Relaxed structures from a DFT study of SiMe3(NHSiMe3) adsorbed on amorphous Al2O3 with 7.2 F per nm²

They can include metastable forms and reference structures, such as a clean host or a free molecule. Learned potentials proposed many of the starting structures, and made any amorphous part.

A slab (Al72C6F16H31NO106Si2), relaxed in r2SCAN+rVV10 with the first 104 atoms held:
234
Lattice="14.9465 0 0 -0.4733 14.8365 0 0 0 35" pbc="T T F"
H 10.179 3.767 5
H 2.469 11.185 5
H 1.038 0.044 5.199
H 8.275 7.462 5.199
H 3.041 3.541 5.731
H 10.277 10.959 5.731
O 0.355 0.411 5.761
O 10.582 3.503 5.829
O 7.592 7.829 5.761
O 2.872 10.921 5.829
H 12.92 3.476 6.071
H 5.21 10.895 6.071
O 3.419 3.941 6.52
O 10.655 11.36 6.52
H 5.532 0.909 6.611
H 12.769 8.327 6.611
O 12.959 4.206 6.703
H 6.51 6.627 6.696
O 5.249 11.624 6.703
H 13.746 14.045 6.696
O 0.907 3.279 6.923
O 9.609 5.759 6.856
O 8.144 10.697 6.923
O 1.899 13.177 6.856
O 2.869 1.349 7.008
O 5.553 1.782 7.013
O 10.105 8.767 7.008
O 12.79 9.2 7.013
O 9.796 0.95 7.106
Al 0.861 1.464 7.097
Al 9.611 2.621 7.104
O 7.967 3.343 7.13
Al 11.228 4.802 7.081
O 2.086 8.368 7.106
Al 8.097 8.883 7.097
Al 1.901 10.039 7.104
O 0.257 10.761 7.13
Al 3.518 12.22 7.081
O 6.423 5.827 7.281
O 13.659 13.245 7.281
Al 8.091 5.105 7.485
Al 0.382 12.523 7.485
Al 4.02 2.601 7.626
O 11.853 6.381 7.639
Al 11.257 10.019 7.626
O 4.143 13.8 7.639
O 14.057 1.818 7.656
O 6.348 9.236 7.656
Al 2.06 4.405 7.78
Al 10.14 7.227 7.85
Al 9.296 11.824 7.78
Al 2.43 14.646 7.85
Al 14.329 3.701 7.858
Al 6.62 11.12 7.858
O 3.364 5.818 8.201
O 10.601 13.236 8.201
Al 6.812 2.434 8.336
O 10.482 3.667 8.326
Al 14.049 9.853 8.336
O 2.772 11.086 8.326
Al 10.332 0.011 8.432
O 1.192 0.202 8.424
Al 2.622 7.429 8.432
O 8.428 7.62 8.424
O 5.396 3.583 8.509
O 0.506 5.039 8.528
Al 5.085 5.312 8.5
O 12.633 11.001 8.509
O 7.743 12.458 8.528
Al 12.322 12.73 8.5
O 2.82 3.28 8.972
O 10.057 10.698 8.972
Al 12.64 7.015 9.114
Al 4.93 14.433 9.114
O 6.635 0.832 9.174
Al 13.199 1.683 9.16
O 8.344 5.219 9.245
O 13.872 8.251 9.174
Al 5.489 9.102 9.16
O 0.634 12.637 9.245
O 11.574 0.961 9.329
O 3.864 8.38 9.329
O 13.266 3.426 9.36
O 5.556 10.844 9.36
O 3.74 0.205 9.503
O 10.977 7.623 9.503
O 8.234 2.634 9.619
O 0.524 10.053 9.619
Al 7.493 6.851 9.739
O 1.411 7.275 9.674
Al -0.216 14.27 9.739
O 8.648 14.694 9.674
Al 9.451 3.925 9.782
Al 1.741 11.344 9.782
O 5.783 6.028 9.955
O 13.02 13.446 9.955
O 13.334 5.786 10.122
O 5.624 13.205 10.122
Al 0.323 5.853 10.183
Al 7.559 13.271 10.183
O 14.385 0.993 10.252
O 6.675 8.411 10.252
Al 7.978 1.094 10.604
Al 0.268 8.512 10.604
Al 2.645 3.557 10.684
Al 12.52 4.332 10.685
Al 9.864 10.997 10.689
Al 4.811 11.752 10.685
O 10.739 4.412 10.886
O 3.025 11.848 10.867
Al 2.889 0.3 11.048
Al 11.037 0.941 11.045
Al 10.11 7.739 11.043
Al 3.327 8.347 11.044
O 1.093 4.44 11.197
O 8.532 6.924 11.227
O 8.33 11.885 11.229
O 0.818 14.363 11.236
O 9.539 1.716 11.527
O 2.747 1.995 11.484
O 1.831 9.125 11.522
O 9.969 9.43 11.474
O -0.033 7.119 11.649
O 12.354 2.011 11.666
O 3.968 4.26 11.666
Al 5.171 5.69 11.689
O 4.638 9.393 11.657
O 11.202 11.7 11.666
Al 12.423 13.107 11.695
O 7.202 14.543 11.655
Al 13.987 1.24 11.908
Al 6.269 8.655 11.905
O 3.692 6.882 11.982
O 10.95 14.325 11.989
O 11.173 6.811 12.105
O 3.473 14.237 12.124
O 6.642 4.765 12.331
O 12.593 9.357 12.31
O 13.901 12.186 12.344
O 5.361 1.922 12.361
O 12.683 4.545 12.505
O 4.989 11.922 12.453
O 6.183 7.073 12.585
O 13.445 14.502 12.603
Al 10.837 5.009 12.694
Al 7.775 6.253 12.749
Al 3.219 12.428 12.704
Al 0.096 13.667 12.766
Al 3.738 2.811 12.947
Al 0.667 3.892 12.926
F 9.077 5.001 12.913
O 6.702 9.967 12.944
Al 10.943 10.252 12.949
F 1.421 12.454 12.884
O 14.399 2.565 12.971
Al 7.88 11.301 12.988
Al 6.372 3.202 13.073
Al 13.617 10.606 13.053
Al 12.083 7.885 13.211
Al 4.854 0.422 13.26
Al 9.397 2.147 13.266
Al 1.708 9.579 13.259
Al 4.818 10.3 13.321
Al 12.493 2.831 13.372
Al 0.205 7.076 13.391
Al 7.405 14.404 13.39
O 10.745 3.232 13.475
O 0.045 9.738 13.53
O 3.047 10.652 13.475
O 7.774 2.429 13.595
O 2.051 3.14 13.652
Al 3.453 7.194 13.728
O 9.297 10.568 13.691
Al 10.65 14.594 13.727
O 0.043 5.303 13.771
O 9.471 0.379 13.851
O 1.798 7.813 13.865
O 7.268 12.695 13.885
O 8.664 7.196 14.037
O 13.475 7.176 14.027
O 3.659 1.353 14.141
F 4.983 3.643 14.079
Al 13.146 5.406 14.111
O 10.891 8.788 14.085
F 12.238 11.053 14.067
O 0.98 14.637 14.086
O 5.78 14.614 14.085
F 12.131 1.166 14.172
F 4.451 8.591 14.153
O 11.318 5.748 14.366
O 3.617 13.137 14.388
Al 1.949 1.52 14.54
F 3.821 5.896 14.652
Al 9.203 8.897 14.656
Al 5.462 12.902 14.68
F 11.045 13.309 14.656
F 5.358 11.111 14.841
F 13.029 3.78 14.858
Al 9.788 6.268 15.137
Al 2.062 13.597 15.156
F 1.109 12.284 15.538
H 7.503 1.275 15.715
F 8.048 9.435 15.736
F 9.025 4.971 15.822
F 1.122 1.889 15.919
H 8.541 13.072 15.853
F 9.952 7.647 16.137
H 2.967 11.108 16.195
H 4.141 9.823 16.5
F 2.55 14.523 16.463
C 7.157 1.092 16.73
N 5.448 13.212 16.65
H 4.663 13.881 16.674
H 6.113 1.418 16.773
C 3.624 10.672 16.945
C 8.442 13.337 16.904
H 9.275 13.997 17.162
H 7.725 1.75 17.393
H 6.848 10.455 17.419
Si 6.85 14.182 17.355
H 8.572 12.414 17.473
H 2.982 10.296 17.747
Si 4.833 11.843 17.749
C 6.306 10.849 18.284
H 3.057 13.257 18.689
H 5.935 9.985 18.844
H 7.013 11.373 18.926
C 3.881 12.678 19.117
C 6.771 14.341 19.213
H 8.159 0.036 19.496
H 6.405 0.122 19.536
H 3.435 11.901 19.744
H 4.457 13.334 19.762
H 6.754 13.407 19.771

A slab (Al72C6F16H31NO106Si2), relaxed in r2SCAN+rVV10 with the first 104 atoms held:
234
Lattice="14.9465 0 0 -0.4733 14.8365 0 0 0 35" pbc="T T F"
H 10.179 3.767 5
H 2.469 11.185 5
H 1.038 0.044 5.199
H 8.275 7.462 5.199
H 3.041 3.541 5.731
H 10.277 10.959 5.731
O 0.355 0.411 5.761
O 10.582 3.503 5.829
O 7.592 7.829 5.761
O 2.872 10.921 5.829
H 12.92 3.476 6.071
H 5.21 10.895 6.071
O 3.419 3.941 6.52
O 10.655 11.36 6.52
H 5.532 0.909 6.611
H 12.769 8.327 6.611
O 12.959 4.206 6.703
H 6.51 6.627 6.696
O 5.249 11.624 6.703
H 13.746 14.045 6.696
O 0.907 3.279 6.923
O 9.609 5.759 6.856
O 8.144 10.697 6.923
O 1.899 13.177 6.856
O 2.869 1.349 7.008
O 5.553 1.782 7.013
O 10.105 8.767 7.008
O 12.79 9.2 7.013
O 9.796 0.95 7.106
Al 0.861 1.464 7.097
Al 9.611 2.621 7.104
O 7.967 3.343 7.13
Al 11.228 4.802 7.081
O 2.086 8.368 7.106
Al 8.097 8.883 7.097
Al 1.901 10.039 7.104
O 0.257 10.761 7.13
Al 3.518 12.22 7.081
O 6.423 5.827 7.281
O 13.659 13.245 7.281
Al 8.091 5.105 7.485
Al 0.382 12.523 7.485
Al 4.02 2.601 7.626
O 11.853 6.381 7.639
Al 11.257 10.019 7.626
O 4.143 13.8 7.639
O 14.057 1.818 7.656
O 6.348 9.236 7.656
Al 2.06 4.405 7.78
Al 10.14 7.227 7.85
Al 9.296 11.824 7.78
Al 2.43 14.646 7.85
Al 14.329 3.701 7.858
Al 6.62 11.12 7.858
O 3.364 5.818 8.201
O 10.601 13.236 8.201
Al 6.812 2.434 8.336
O 10.482 3.667 8.326
Al 14.049 9.853 8.336
O 2.772 11.086 8.326
Al 10.332 0.011 8.432
O 1.192 0.202 8.424
Al 2.622 7.429 8.432
O 8.428 7.62 8.424
O 5.396 3.583 8.509
O 0.506 5.039 8.528
Al 5.085 5.312 8.5
O 12.633 11.001 8.509
O 7.743 12.458 8.528
Al 12.322 12.73 8.5
O 2.82 3.28 8.972
O 10.057 10.698 8.972
Al 12.64 7.015 9.114
Al 4.93 14.433 9.114
O 6.635 0.832 9.174
Al 13.199 1.683 9.16
O 8.344 5.219 9.245
O 13.872 8.251 9.174
Al 5.489 9.102 9.16
O 0.634 12.637 9.245
O 11.574 0.961 9.329
O 3.864 8.38 9.329
O 13.266 3.426 9.36
O 5.556 10.844 9.36
O 3.74 0.205 9.503
O 10.977 7.623 9.503
O 8.234 2.634 9.619
O 0.524 10.053 9.619
Al 7.493 6.851 9.739
O 1.411 7.275 9.674
Al -0.216 14.27 9.739
O 8.648 14.694 9.674
Al 9.451 3.925 9.782
Al 1.741 11.344 9.782
O 5.783 6.028 9.955
O 13.02 13.446 9.955
O 13.334 5.786 10.122
O 5.624 13.205 10.122
Al 0.323 5.853 10.183
Al 7.559 13.271 10.183
O 14.385 0.993 10.252
O 6.675 8.411 10.252
Al 7.978 1.094 10.604
Al 0.268 8.512 10.604
Al 2.646 3.558 10.684
Al 12.52 4.332 10.685
Al 9.863 10.998 10.689
Al 4.811 11.752 10.686
O 10.739 4.412 10.887
O 3.025 11.847 10.867
Al 2.889 0.3 11.048
Al 11.036 0.943 11.044
Al 10.109 7.739 11.042
Al 3.327 8.346 11.043
O 1.094 4.441 11.197
O 8.532 6.924 11.227
O 8.329 11.886 11.23
O 0.818 14.363 11.235
O 9.538 1.718 11.528
O 2.748 1.995 11.484
O 1.831 9.124 11.522
O 9.969 9.43 11.474
O -0.033 7.119 11.649
O 12.353 2.012 11.665
O 3.969 4.261 11.665
Al 5.172 5.689 11.689
O 4.638 9.393 11.657
O 11.201 11.7 11.666
Al 12.423 13.107 11.694
O 7.202 14.543 11.656
Al 13.987 1.241 11.908
Al 6.27 8.655 11.905
O 3.692 6.881 11.982
O 10.951 14.326 11.984
O 11.173 6.812 12.105
O 3.473 14.237 12.124
O 6.644 4.765 12.333
O 12.592 9.358 12.31
O 13.901 12.187 12.344
O 5.363 1.922 12.362
O 12.683 4.546 12.505
O 4.988 11.922 12.455
O 6.183 7.073 12.585
O 13.443 14.502 12.602
Al 10.836 5.01 12.694
Al 7.775 6.253 12.749
Al 3.217 12.428 12.704
Al 0.095 13.668 12.766
Al 3.739 2.812 12.945
Al 0.667 3.893 12.926
F 9.077 5.003 12.915
O 6.703 9.967 12.944
Al 10.943 10.252 12.948
F 1.419 12.454 12.883
O 14.399 2.566 12.97
Al 7.88 11.302 12.991
Al 6.374 3.201 13.077
Al 13.616 10.607 13.053
Al 12.083 7.885 13.211
Al 4.854 0.423 13.261
Al 9.396 2.147 13.269
Al 1.707 9.578 13.258
Al 4.816 10.298 13.319
Al 12.493 2.833 13.371
Al 0.204 7.076 13.391
Al 7.404 14.403 13.392
O 10.744 3.232 13.475
O 0.044 9.738 13.528
O 3.046 10.651 13.473
O 7.774 2.427 13.603
O 2.053 3.142 13.651
Al 3.452 7.192 13.728
O 9.298 10.567 13.691
Al 10.656 14.597 13.72
O 9.474 0.376 13.848
O 0.042 5.304 13.771
O 1.797 7.813 13.864
O 7.266 12.695 13.89
O 8.663 7.199 14.038
O 13.475 7.176 14.027
O 3.658 1.355 14.14
F 4.983 3.644 14.078
Al 13.146 5.407 14.112
O 10.892 8.788 14.085
F 12.238 11.053 14.067
O 0.98 14.641 14.082
O 5.778 14.613 14.087
F 12.134 1.168 14.17
F 4.449 8.589 14.151
O 11.318 5.749 14.367
O 3.614 13.135 14.39
Al 1.949 1.522 14.539
F 3.82 5.896 14.655
Al 9.204 8.898 14.657
Al 5.461 12.895 14.674
F 11.055 13.314 14.651
F 5.355 11.103 14.84
F 13.029 3.781 14.858
Al 9.788 6.269 15.137
Al 2.059 13.601 15.154
F 1.095 12.294 15.532
H 7.601 1.138 15.729
F 8.055 9.442 15.742
F 9.023 4.973 15.822
F 1.112 1.894 15.912
H 8.834 13.356 15.888
F 9.951 7.649 16.137
H 2.925 11.114 16.163
H 4.076 9.812 16.484
F 2.538 14.533 16.459
N 5.46 13.179 16.645
H 4.711 13.886 16.69
C 7.374 0.962 16.777
H 8.254 11.989 16.809
C 3.569 10.672 16.92
C 8.438 13.064 16.859
H 6.392 1.408 16.969
H 8.098 1.53 17.369
H 6.693 10.278 17.428
Si 6.93 14.031 17.36
H 9.232 13.23 17.592
H 2.914 10.309 17.719
Si 4.794 11.82 17.731
C 6.222 10.769 18.284
H 3.032 13.263 18.649
H 5.811 9.978 18.919
H 6.999 11.275 18.855
C 3.853 12.687 19.086
C 6.851 14.173 19.221
H 6.523 0.007 19.539
H 7.794 14.643 19.517
H 3.404 11.927 19.732
H 4.437 13.353 19.715
H 6.764 13.241 19.774

A slab (Al72C6F16H31NO106Si2), relaxed in r2SCAN+rVV10 with the first 104 atoms held:
234
Lattice="14.9465 0 0 -0.4733 14.8365 0 0 0 35" pbc="T T F"
H 10.179 3.767 5
H 2.469 11.185 5
H 1.038 0.044 5.199
H 8.275 7.462 5.199
H 3.041 3.541 5.731
H 10.277 10.959 5.731
O 0.355 0.411 5.761
O 10.582 3.503 5.829
O 7.592 7.829 5.761
O 2.872 10.921 5.829
H 12.92 3.476 6.071
H 5.21 10.895 6.071
O 3.419 3.941 6.52
O 10.655 11.36 6.52
H 5.532 0.909 6.611
H 12.769 8.327 6.611
O 12.959 4.206 6.703
H 6.51 6.627 6.696
O 5.249 11.624 6.703
H 13.746 14.045 6.696
O 0.907 3.279 6.923
O 9.609 5.759 6.856
O 8.144 10.697 6.923
O 1.899 13.177 6.856
O 2.869 1.349 7.008
O 5.553 1.782 7.013
O 10.105 8.767 7.008
O 12.79 9.2 7.013
O 9.796 0.95 7.106
Al 0.861 1.464 7.097
Al 9.611 2.621 7.104
O 7.967 3.343 7.13
Al 11.228 4.802 7.081
O 2.086 8.368 7.106
Al 8.097 8.883 7.097
Al 1.901 10.039 7.104
O 0.257 10.761 7.13
Al 3.518 12.22 7.081
O 6.423 5.827 7.281
O 13.659 13.245 7.281
Al 8.091 5.105 7.485
Al 0.382 12.523 7.485
Al 4.02 2.601 7.626
O 11.853 6.381 7.639
Al 11.257 10.019 7.626
O 4.143 13.8 7.639
O 14.057 1.818 7.656
O 6.348 9.236 7.656
Al 2.06 4.405 7.78
Al 10.14 7.227 7.85
Al 9.296 11.824 7.78
Al 2.43 14.646 7.85
Al 14.329 3.701 7.858
Al 6.62 11.12 7.858
O 3.364 5.818 8.201
O 10.601 13.236 8.201
Al 6.812 2.434 8.336
O 10.482 3.667 8.326
Al 14.049 9.853 8.336
O 2.772 11.086 8.326
Al 10.332 0.011 8.432
O 1.192 0.202 8.424
Al 2.622 7.429 8.432
O 8.428 7.62 8.424
O 5.396 3.583 8.509
O 0.506 5.039 8.528
Al 5.085 5.312 8.5
O 12.633 11.001 8.509
O 7.743 12.458 8.528
Al 12.322 12.73 8.5
O 2.82 3.28 8.972
O 10.057 10.698 8.972
Al 12.64 7.015 9.114
Al 4.93 14.433 9.114
O 6.635 0.832 9.174
Al 13.199 1.683 9.16
O 8.344 5.219 9.245
O 13.872 8.251 9.174
Al 5.489 9.102 9.16
O 0.634 12.637 9.245
O 11.574 0.961 9.329
O 3.864 8.38 9.329
O 13.266 3.426 9.36
O 5.556 10.844 9.36
O 3.74 0.205 9.503
O 10.977 7.623 9.503
O 8.234 2.634 9.619
O 0.524 10.053 9.619
Al 7.493 6.851 9.739
O 1.411 7.275 9.674
Al -0.216 14.27 9.739
O 8.648 14.694 9.674
Al 9.451 3.925 9.782
Al 1.741 11.344 9.782
O 5.783 6.028 9.955
O 13.02 13.446 9.955
O 13.334 5.786 10.122
O 5.624 13.205 10.122
Al 0.323 5.853 10.183
Al 7.559 13.271 10.183
O 14.385 0.993 10.252
O 6.675 8.411 10.252
Al 7.978 1.094 10.604
Al 0.268 8.512 10.604
Al 2.646 3.557 10.684
Al 12.52 4.332 10.685
Al 9.862 10.997 10.689
Al 4.813 11.751 10.687
O 10.739 4.411 10.886
O 3.029 11.846 10.864
Al 2.888 0.3 11.049
Al 11.036 0.944 11.043
Al 10.109 7.739 11.042
Al 3.329 8.346 11.044
O 1.094 4.441 11.196
O 8.532 6.924 11.227
O 8.328 11.885 11.231
O 0.817 14.366 11.233
O 9.537 1.717 11.529
O 2.751 1.996 11.485
O 1.833 9.124 11.519
O 9.966 9.43 11.474
O -0.034 7.119 11.649
O 12.354 2.012 11.666
O 3.969 4.262 11.665
Al 5.172 5.69 11.689
O 4.639 9.393 11.659
O 11.2 11.7 11.666
Al 12.423 13.106 11.694
O 7.2 14.544 11.656
Al 13.988 1.24 11.908
Al 6.271 8.655 11.905
O 3.694 6.883 11.984
O 10.95 14.326 11.981
O 11.172 6.811 12.105
O 3.474 14.239 12.125
O 6.645 4.765 12.331
O 12.589 9.359 12.307
O 13.899 12.184 12.343
O 5.365 1.927 12.36
O 12.682 4.545 12.505
O 4.987 11.921 12.459
O 6.184 7.074 12.586
O 13.443 14.5 12.602
Al 10.836 5.008 12.694
Al 7.775 6.253 12.748
Al 3.217 12.429 12.701
Al 0.095 13.665 12.765
Al 3.741 2.817 12.946
Al 0.666 3.895 12.925
F 9.077 5 12.914
O 6.701 9.966 12.949
Al 10.942 10.252 12.947
F 1.421 12.45 12.852
O 14.4 2.566 12.97
Al 7.878 11.302 12.991
Al 6.377 3.203 13.078
Al 13.616 10.606 13.053
Al 12.082 7.886 13.209
Al 4.853 0.43 13.257
Al 9.395 2.144 13.271
Al 1.705 9.576 13.254
Al 4.817 10.296 13.322
Al 12.493 2.832 13.371
Al 0.203 7.081 13.391
Al 7.399 14.4 13.392
O 10.744 3.23 13.475
O 0.04 9.723 13.518
O 3.044 10.648 13.477
O 7.773 2.426 13.608
O 2.053 3.145 13.649
Al 3.453 7.194 13.73
O 9.297 10.568 13.691
Al 10.656 14.597 13.717
O 9.473 0.371 13.847
O 0.041 5.306 13.77
O 1.798 7.813 13.865
O 7.256 12.692 13.889
O 8.664 7.196 14.037
O 13.472 7.176 14.027
O 3.664 1.36 14.144
F 4.986 3.649 14.078
Al 13.146 5.407 14.111
O 10.891 8.787 14.084
F 12.238 11.05 14.069
O 0.987 14.649 14.066
O 5.771 14.612 14.087
F 12.133 1.168 14.169
F 4.448 8.591 14.158
O 11.317 5.746 14.367
O 3.6 13.124 14.393
Al 1.951 1.523 14.53
F 11.064 13.314 14.645
F 3.82 5.896 14.656
Al 9.205 8.895 14.654
Al 5.449 12.896 14.678
F 13.029 3.78 14.858
F 5.343 11.101 14.854
Al 9.789 6.267 15.138
Al 2.035 13.579 15.146
F 0.98 12.312 15.427
H 7.574 1.098 15.724
F 8.053 9.436 15.736
F 9.023 4.971 15.822
F 1.13 1.885 15.914
H 8.915 13.26 15.85
H 3.321 10.771 15.959
F 9.952 7.647 16.137
F 2.503 14.459 16.489
H 8.187 11.869 16.621
N 5.477 13.214 16.649
H 4.775 13.966 16.691
C 7.534 0.905 16.793
C 8.457 12.917 16.775
C 3.272 11.037 17.011
H 6.651 1.427 17.175
H 8.405 1.385 17.248
H 6.445 10.173 17.195
H 2.354 11.602 17.178
Si 7.021 13.96 17.331
H 9.232 12.947 17.545
H 3.171 10.108 17.584
Si 4.748 11.901 17.743
C 6.089 10.669 18.1
H 6.958 11.082 18.612
H 5.666 9.9 18.752
H 3.518 13.65 18.983
C 7.027 14.046 19.195
C 4.06 12.742 19.261
H 7.968 14.545 19.453
H 6.218 14.66 19.591
H 3.324 12.062 19.698
H 7.022 13.085 19.706
H 4.782 12.989 20.034

A slab (Al72C6F16H31NO106Si2), relaxed in r2SCAN+rVV10 with the first 104 atoms held:
234
Lattice="14.9465 0 0 -0.4733 14.8365 0 0 0 35" pbc="T T F"
H 10.179 3.767 5
H 2.469 11.185 5
H 1.038 0.044 5.199
H 8.275 7.462 5.199
H 3.041 3.541 5.731
H 10.277 10.959 5.731
O 0.355 0.411 5.761
O 10.582 3.503 5.829
O 7.592 7.829 5.761
O 2.872 10.921 5.829
H 12.92 3.476 6.071
H 5.21 10.895 6.071
O 3.419 3.941 6.52
O 10.655 11.36 6.52
H 5.532 0.909 6.611
H 12.769 8.327 6.611
O 12.959 4.206 6.703
H 6.51 6.627 6.696
O 5.249 11.624 6.703
H 13.746 14.045 6.696
O 0.907 3.279 6.923
O 9.609 5.759 6.856
O 8.144 10.697 6.923
O 1.899 13.177 6.856
O 2.869 1.349 7.008
O 5.553 1.782 7.013
O 10.105 8.767 7.008
O 12.79 9.2 7.013
O 9.796 0.95 7.106
Al 0.861 1.464 7.097
Al 9.611 2.621 7.104
O 7.967 3.343 7.13
Al 11.228 4.802 7.081
O 2.086 8.368 7.106
Al 8.097 8.883 7.097
Al 1.901 10.039 7.104
O 0.257 10.761 7.13
Al 3.518 12.22 7.081
O 6.423 5.827 7.281
O 13.659 13.245 7.281
Al 8.091 5.105 7.485
Al 0.382 12.523 7.485
Al 4.02 2.601 7.626
O 11.853 6.381 7.639
Al 11.257 10.019 7.626
O 4.143 13.8 7.639
O 14.057 1.818 7.656
O 6.348 9.236 7.656
Al 2.06 4.405 7.78
Al 10.14 7.227 7.85
Al 9.296 11.824 7.78
Al 2.43 14.646 7.85
Al 14.329 3.701 7.858
Al 6.62 11.12 7.858
O 3.364 5.818 8.201
O 10.601 13.236 8.201
Al 6.812 2.434 8.336
O 10.482 3.667 8.326
Al 14.049 9.853 8.336
O 2.772 11.086 8.326
Al 10.332 0.011 8.432
O 1.192 0.202 8.424
Al 2.622 7.429 8.432
O 8.428 7.62 8.424
O 5.396 3.583 8.509
O 0.506 5.039 8.528
Al 5.085 5.312 8.5
O 12.633 11.001 8.509
O 7.743 12.458 8.528
Al 12.322 12.73 8.5
O 2.82 3.28 8.972
O 10.057 10.698 8.972
Al 12.64 7.015 9.114
Al 4.93 14.433 9.114
O 6.635 0.832 9.174
Al 13.199 1.683 9.16
O 8.344 5.219 9.245
O 13.872 8.251 9.174
Al 5.489 9.102 9.16
O 0.634 12.637 9.245
O 11.574 0.961 9.329
O 3.864 8.38 9.329
O 13.266 3.426 9.36
O 5.556 10.844 9.36
O 3.74 0.205 9.503
O 10.977 7.623 9.503
O 8.234 2.634 9.619
O 0.524 10.053 9.619
Al 7.493 6.851 9.739
O 1.411 7.275 9.674
Al -0.216 14.27 9.739
O 8.648 14.694 9.674
Al 9.451 3.925 9.782
Al 1.741 11.344 9.782
O 5.783 6.028 9.955
O 13.02 13.446 9.955
O 13.334 5.786 10.122
O 5.624 13.205 10.122
Al 0.323 5.853 10.183
Al 7.559 13.271 10.183
O 14.385 0.993 10.252
O 6.675 8.411 10.252
Al 7.978 1.094 10.604
Al 0.268 8.512 10.604
Al 2.636 3.581 10.687
Al 12.515 4.336 10.691
Al 9.883 10.982 10.683
Al 4.812 11.748 10.689
O 10.725 4.43 10.884
O 3.029 11.836 10.887
Al 2.879 0.322 11.044
Al 11.032 0.93 11.043
Al 3.319 8.367 11.044
Al 10.131 7.718 11.055
O 1.1 4.466 11.226
O 8.54 6.929 11.224
O 8.337 11.861 11.208
O 0.826 14.349 11.227
O 9.536 1.709 11.53
O 2.75 2.015 11.473
O 1.819 9.146 11.529
O 9.999 9.416 11.472
O 12.344 1.984 11.653
O 3.973 4.283 11.662
Al 5.187 5.695 11.688
O -0.032 7.119 11.653
O 4.636 9.436 11.661
O 11.216 11.683 11.655
Al 12.413 13.108 11.686
O 7.207 14.538 11.651
Al 13.978 1.239 11.902
Al 6.273 8.668 11.905
O 3.707 6.909 11.98
O 10.931 14.305 11.983
O 11.192 6.814 12.138
O 3.471 14.238 12.108
O 5.384 1.943 12.318
O 6.675 4.778 12.33
O 12.651 9.348 12.324
O 13.896 12.195 12.323
O 12.692 4.521 12.471
O 4.972 11.973 12.507
O 6.196 7.087 12.588
O 13.421 14.498 12.589
Al 10.925 5.019 12.731
Al 7.8 6.264 12.748
Al 3.134 12.434 12.696
Al 0.07 13.683 12.751
O 14.413 2.557 12.931
Al 3.72 2.835 12.944
Al 10.978 10.232 12.934
F 1.375 12.437 12.929
Al 0.658 3.878 12.98
F 9.132 5.049 12.975
O 6.679 9.999 12.951
Al 7.93 11.283 12.956
Al 6.391 3.206 13.057
Al 13.631 10.633 13.068
Al 4.863 0.469 13.215
Al 12.136 7.864 13.226
Al 9.416 2.164 13.266
Al 12.524 2.879 13.312
Al 1.685 9.58 13.272
Al 0.193 6.975 13.384
Al 4.79 10.256 13.371
Al 7.456 14.458 13.389
O 10.756 3.243 13.485
O 3.039 10.657 13.475
O 7.776 2.396 13.586
O 2.072 3.147 13.685
Al 3.422 7.185 13.718
O 0.076 9.882 13.652
O 9.329 10.559 13.672
Al 10.688 14.611 13.727
O 1.769 7.808 13.828
O 7.287 12.704 13.78
O 9.503 0.394 13.862
O 0.059 5.269 13.889
O 8.669 7.239 14.028
O 0.958 14.632 14.042
O 5.783 14.59 14.026
F 12.153 1.176 14.147
O 3.672 1.377 14.087
F 5.004 3.655 14.06
O 13.513 7.187 14.077
O 10.929 8.783 14.085
F 12.236 11.066 14.061
Al 5.443 12.82 14.116
F 4.427 8.588 14.168
O 3.615 13.178 14.371
O 11.338 5.749 14.458
Al 1.981 1.491 14.665
Al 13.19 5.476 14.657
F 3.782 5.901 14.664
Al 9.234 8.917 14.657
F 11.062 13.324 14.664
F 13.062 3.677 14.82
F 5.314 11.2 14.862
Al 9.771 6.296 15.123
Al 2.086 13.7 15.137
F 0.836 2.057 15.748
F 8.067 9.464 15.713
F 1.323 12.414 15.843
F 8.959 5.051 15.856
H 1.334 6.385 15.905
H 13.908 8.995 15.912
F 2.72 0.249 16.136
H 10.83 3.537 16.078
F 9.953 7.68 16.131
H 12.374 8.32 16.448
H 14.346 4.828 16.601
N 13.56 5.49 16.628
H 12.036 2.393 16.713
C 1.162 6.909 16.845
H 1.607 7.903 16.767
C 13.401 8.524 16.755
C 11.4 3.245 16.957
Si 14.313 7.013 17.347
H 1.718 6.36 17.609
H 13.361 9.254 17.568
H 10.681 2.924 17.719
Si 12.366 4.617 17.752
H 10.169 5.694 18.054
H 11.415 6.927 18.178
C 11.177 5.893 18.424
H 14.209 3.199 18.588
C 13.411 3.785 19.053
C 14.318 7.027 19.214
H 11.14 5.817 19.514
H -0.181 7.989 19.486
H 12.775 3.077 19.591
H 0.005 6.25 19.64
H 13.337 6.985 19.686
H 13.856 4.452 19.788

The free adsorbate (C6H19NSi2), relaxed in r2SCAN+rVV10:
28
C6H19NSi2
Si -1.102 -1.135 0.092
C -2.119 -0.595 1.568
H -2.564 -1.452 2.081
H -1.509 -0.055 2.295
H -2.931 0.069 1.261
C -2.204 -2.049 -1.11
H -2.678 -2.909 -0.631
H -1.638 -2.416 -1.968
H -3.003 -1.405 -1.485
C 0.266 -2.261 0.693
H 0.952 -1.747 1.37
H 0.854 -2.645 -0.144
H -0.144 -3.116 1.237
C 0.751 2.829 -1.294
Si 0.946 1.218 -0.368
C 1.002 1.538 1.474
C 2.555 0.408 -0.878
N -0.42 0.22 -0.743
H 0.693 2.665 -2.373
H 1.6 3.492 -1.113
H -0.155 3.356 -0.987
H 0.105 2.06 1.813
H 1.085 0.613 2.049
H 1.868 2.154 1.729
H 3.414 1.042 -0.645
H 2.57 0.208 -1.952
H 2.697 -0.546 -0.365
H -0.892 0.462 -1.604
